Relaxed structures: β-In0.25Ga1.75O3/β-AlGaO3 on β-Al0.25Ga1.75O3(001)

Each layer is strained to the substrate's lattice, and an alloy is one ordered cell. In a superlattice, the layers' middles were held while the interfaces relaxed.

A superlattice of the two layers (Al10Ga28In2O60), relaxed in r2SCAN:
100
Lattice="12.198 0 0 0 3.023 0 5.2425 0 28.2071" pbc="T T T"
O 1.825 0 0.632
O 7.883 1.512 0.637
Ga 4.709 1.512 1.112
Ga 10.839 0 1.153
O 5.736 0 1.396
O 11.86 1.512 1.434
Al 7.59 0 1.737
Al 1.512 1.512 1.73
O 9.421 0 2.389
O 3.329 1.512 2.388
O 1.345 0 3.097
O 7.436 1.512 3.094
Al 3.167 0 3.754
Al 9.264 1.512 3.755
O 5.021 0 4.041
O 11.116 1.512 4.046
Ga 12.135 0 4.348
Ga 6.036 1.512 4.348
O 8.966 0 4.856
O 2.867 1.512 4.856
O 12.565 0 6.128
O 6.466 1.512 6.128
Ga 9.396 0 6.636
Ga 3.297 1.512 6.636
O 4.316 0 6.932
O 10.415 1.512 6.932
Al 6.167 0 7.229
Al 12.266 1.512 7.229
O 7.99 0 7.884
O 1.891 1.512 7.884
O 12.108 0 8.593
O 6.009 1.512 8.593
Al 1.733 0 9.248
Al 7.832 1.512 9.248
O 3.584 0 9.545
O 9.683 1.512 9.545
Ga 10.702 0 9.851
Ga 4.608 1.512 9.858
O 7.535 0 10.354
O 13.641 1.512 10.353
O 11.116 0 11.632
O 5.043 1.512 11.641
Ga 7.963 0 12.142
Ga 14.081 1.512 12.133
O 8.966 1.512 12.447
O 2.892 0 12.456
Al 10.81 1.512 12.743
Al 4.752 0 12.762
O 6.581 0 13.413
O 12.664 1.512 13.362
O 10.638 0 14.081
O 4.575 1.512 14.104
Ga 12.512 0 14.774
Ga 6.463 1.512 14.858
O 14.407 0 15.148
O 8.377 1.512 15.196
Ga 3.233 1.512 15.398
Ga 9.384 0 15.485
O 12.09 1.512 15.92
O 6.14 0 16.026
O 3.82 1.512 17.121
O 9.846 0 17.279
Ga 12.477 1.512 17.707
Ga 6.573 0 17.824
O 13.465 0 17.99
O 7.572 1.512 18.111
In 15.516 0 18.476
Ga 9.434 1.512 18.471
O 11.302 1.512 19.151
O 5.364 0 19.254
O 9.269 0 19.866
O 15.426 1.512 20.014
Ga 11.146 0 20.534
Ga 5.167 1.512 20.673
O 13.046 0 20.885
O 7.063 1.512 21.004
Ga 14.029 1.512 21.224
Ga 8.05 0 21.289
O 10.746 1.512 21.698
O 4.822 0 21.831
O 14.652 1.512 22.92
O 8.514 0 23.079
Ga 11.121 1.512 23.493
Ga 5.228 0 23.626
O 12.111 0 23.773
O 6.228 1.512 23.912
In 14.147 0 24.267
Ga 8.098 1.512 24.266
O 16.196 0 25.025
O 9.96 1.512 24.954
O 7.943 0 25.68
O 14.065 1.512 25.82
Ga 9.827 0 26.35
Ga 15.995 1.512 26.427
O 11.734 0 26.675
O 5.687 1.512 26.749
Ga 6.672 0 27.046
Ga 12.696 1.512 27.074
O 9.484 1.512 27.539
O 15.629 0 27.589
